Relaxed surfaces of KTi5Se8 (C2/m)

Miller indices refer to the conventional cell with roughly a = 18.9 Å, b = 3.6 Å, c = 9.1 Å, beta = 104.2°. A slab's termination, or an adsorbate's site, needn't be the most stable one. Unless it was free, the lattice is the bulk crystal's, which may come from another functional.

A (20-1) slab with H added as an adsorbate (1 H, 4 K, 32 Se and 20 Ti atoms, net moment 0.8 μB), relaxed in RPBE with the first 29 atoms held:
57
Lattice="7.3354 0 0 -1.8339 11.5644 0 0 0 30.6125" pbc="T T F"
K 5.506 11.317 6.976
Se 0.003 8.503 7.607
Se 3.664 8.507 7.608
Se 0 4.929 7.906
Se 3.667 4.93 7.907
Ti 1.836 6.808 8.197
Ti 5.499 6.811 8.203
Se 1.836 1.862 8.988
Se 5.499 1.866 8.982
Ti 1.833 4.263 9.797
Ti 5.502 4.266 9.799
Se 5.501 10.543 10.116
Se 1.834 10.557 10.05
Ti 0.02 8.732 10.323
Ti 3.647 8.73 10.322
Se 1.833 6.849 10.63
Se 5.502 6.862 10.628
Ti -0.006 1.593 10.804
Ti 3.674 1.569 10.792
Se -0.001 3.988 11.602
Se 3.668 3.973 11.594
Ti 1.836 10.535 12.58
Ti 5.499 10.536 12.628
Se 1.836 0.926 12.701
Se 5.499 0.925 12.706
Se 0.004 8.769 12.942
Se 3.663 8.766 12.941
K 5.498 5.926 14.047
K 1.838 5.92 14.065
Se -0.002 3.069 15.162
Se 3.67 3.074 15.163
Se 1.834 10.91 15.396
Se 5.501 10.907 15.403
Ti 1.836 1.304 15.486
Ti 5.499 1.295 15.509
Se 0.025 7.839 16.509
Se 3.642 7.856 16.517
Ti 0.009 10.232 17.301
Ti 3.659 10.258 17.31
Se 5.502 4.961 17.482
Se 1.834 4.956 17.554
Ti 0.006 3.089 17.77
Ti 3.663 3.089 17.77
Se 1.835 1.267 18
Se 5.501 1.272 18.037
Ti 5.502 7.568 18.291
Ti 1.832 7.539 18.367
Se 1.837 9.957 19.129
Se 5.498 9.963 19.107
Ti 5.5 5.019 19.906
Ti 1.836 4.939 20.116
Se -0.045 6.902 20.182
Se 3.712 6.901 20.179
Se -0.045 3.27 20.499
Se 3.713 3.267 20.498
K 1.83 0.499 21.187
H 1.834 5.5 21.764

A (20-1) slab with H added as an adsorbate (1 H, 4 K, 32 Se and 20 Ti atoms, net moment 0.5 μB), relaxed in RPBE with the first 29 atoms held:
57
Lattice="7.3354 0 0 -1.8339 11.5644 0 0 0 30.6125" pbc="T T F"
K 5.506 11.317 6.976
Se 0.003 8.503 7.607
Se 3.664 8.507 7.608
Se 0 4.929 7.906
Se 3.667 4.93 7.907
Ti 1.836 6.808 8.197
Ti 5.499 6.811 8.203
Se 1.836 1.862 8.988
Se 5.499 1.866 8.982
Ti 1.833 4.263 9.797
Ti 5.502 4.266 9.799
Se 5.501 10.543 10.116
Se 1.834 10.557 10.05
Ti 0.02 8.732 10.323
Ti 3.647 8.73 10.322
Se 1.833 6.849 10.63
Se 5.502 6.862 10.628
Ti -0.006 1.593 10.804
Ti 3.674 1.569 10.792
Se -0.001 3.988 11.602
Se 3.668 3.973 11.594
Ti 1.836 10.535 12.58
Ti 5.499 10.536 12.628
Se 1.836 0.926 12.701
Se 5.499 0.925 12.706
Se 0.004 8.769 12.942
Se 3.663 8.766 12.941
K 5.498 5.926 14.047
K 1.838 5.92 14.065
Se -0.012 3.071 15.167
Se 3.676 3.072 15.168
Se 1.818 10.912 15.423
Se 5.514 10.908 15.429
Ti 1.832 1.333 15.485
Ti 5.5 1.294 15.537
Se -0.001 7.765 16.294
Se 3.668 7.868 16.652
Ti 3.652 10.268 17.321
Ti 0.01 10.064 17.393
Se 1.83 4.983 17.484
Se 5.509 4.981 17.491
Ti 0.004 3.084 17.78
Ti 3.67 3.127 17.793
Se 1.842 1.256 17.983
Se 5.5 1.293 18.053
Ti 1.591 7.624 18.335
Ti 5.745 7.626 18.335
H 0.002 8.597 18.584
Se 1.908 10.026 19.184
Se 5.426 10.027 19.168
Ti 1.912 4.966 19.908
Ti 5.428 4.968 19.915
Se 3.671 6.868 20.153
Se 0.001 6.79 20.345
Se 3.673 3.236 20.504
Se 0.002 3.315 20.486
K 1.763 0.495 21.149

A (20-1) slab with S added as an adsorbate (4 K, 1 S, 32 Se and 20 Ti atoms, net moment 1.1 μB), relaxed in RPBE with the first 29 atoms held:
57
Lattice="7.3354 0 0 -1.8339 11.5644 0 0 0 30.6125" pbc="T T F"
K 5.506 11.317 6.976
Se 0.003 8.503 7.607
Se 3.664 8.507 7.608
Se 0 4.929 7.906
Se 3.667 4.93 7.907
Ti 1.836 6.808 8.197
Ti 5.499 6.811 8.203
Se 1.836 1.862 8.988
Se 5.499 1.866 8.982
Ti 1.833 4.263 9.797
Ti 5.502 4.266 9.799
Se 5.501 10.543 10.116
Se 1.834 10.557 10.05
Ti 0.02 8.732 10.323
Ti 3.647 8.73 10.322
Se 1.833 6.849 10.63
Se 5.502 6.862 10.628
Ti -0.006 1.593 10.804
Ti 3.674 1.569 10.792
Se -0.001 3.988 11.602
Se 3.668 3.973 11.594
Ti 1.836 10.535 12.58
Ti 5.499 10.536 12.628
Se 1.836 0.926 12.701
Se 5.499 0.925 12.706
Se 0.004 8.769 12.942
Se 3.663 8.766 12.941
K 5.498 5.926 14.047
K 1.838 5.92 14.065
Se -0.008 3.065 15.17
Se 3.675 3.07 15.169
Se 1.828 10.902 15.391
Se 5.507 10.898 15.397
Ti 1.836 1.313 15.482
Ti 5.498 1.258 15.461
Se 0.031 7.85 16.518
Se 3.633 7.859 16.526
Ti 0.006 10.245 17.314
Ti 3.662 10.268 17.293
Se 5.501 4.971 17.498
Se 1.833 4.969 17.707
Ti 0.061 3.135 17.787
Ti 3.605 3.136 17.786
Se 1.834 1.277 18.012
Se 5.5 1.301 17.966
Ti 5.505 7.581 18.285
Ti 1.827 7.564 18.388
Se 1.844 9.99 19.123
Se 5.492 9.991 19.097
Ti 5.498 5.019 19.925
Se -0.066 6.964 20.203
Se 3.731 6.961 20.199
Se -0.072 3.271 20.434
Se 3.737 3.267 20.434
Ti 1.835 5.071 20.629
K 1.826 0.577 21.294
S 1.833 5.249 22.742

A (20-1) slab (4 K, 32 Se and 20 Ti atoms), relaxed in RPBE with the first 29 atoms held:
56
Lattice="7.3354 0 0 -1.8339 11.5644 0 0 0 30.6125" pbc="T T F"
K 5.506 11.317 6.976
Se 0.003 8.503 7.607
Se 3.664 8.507 7.608
Se 0 4.929 7.906
Se 3.667 4.93 7.907
Ti 1.836 6.808 8.197
Ti 5.499 6.811 8.203
Se 1.836 1.862 8.988
Se 5.499 1.866 8.982
Ti 1.833 4.263 9.797
Ti 5.502 4.266 9.799
Se 5.501 10.543 10.116
Se 1.834 10.557 10.05
Ti 0.02 8.732 10.323
Ti 3.647 8.73 10.322
Se 1.833 6.849 10.63
Se 5.502 6.862 10.628
Ti -0.006 1.593 10.804
Ti 3.674 1.569 10.792
Se -0.001 3.988 11.602
Se 3.668 3.973 11.594
Ti 1.836 10.535 12.58
Ti 5.499 10.536 12.628
Se 1.836 0.926 12.701
Se 5.499 0.925 12.706
Se 0.004 8.769 12.942
Se 3.663 8.766 12.941
K 5.498 5.926 14.047
K 1.838 5.92 14.065
Se -0.005 3.075 15.17
Se 3.672 3.07 15.17
Se 1.836 10.913 15.408
Se 5.499 10.911 15.41
Ti 1.832 1.302 15.482
Ti 5.503 1.302 15.526
Se 0 7.856 16.508
Se 3.668 7.871 16.517
Ti 0.005 10.248 17.309
Ti 3.662 10.272 17.322
Se 1.835 4.98 17.477
Se 5.5 4.993 17.48
Ti -0.02 3.11 17.788
Ti 3.687 3.108 17.789
Se 1.833 1.295 17.994
Se 5.502 1.282 18.057
Ti 1.832 7.574 18.307
Ti 5.503 7.576 18.311
Se 1.836 9.973 19.129
Se 5.499 9.975 19.125
Ti 1.838 5.027 19.904
Ti 5.497 5.029 19.913
Se 0 6.907 20.2
Se 3.668 6.907 20.2
Se -0.001 3.336 20.5
Se 3.67 3.329 20.5
K 1.83 0.521 21.137
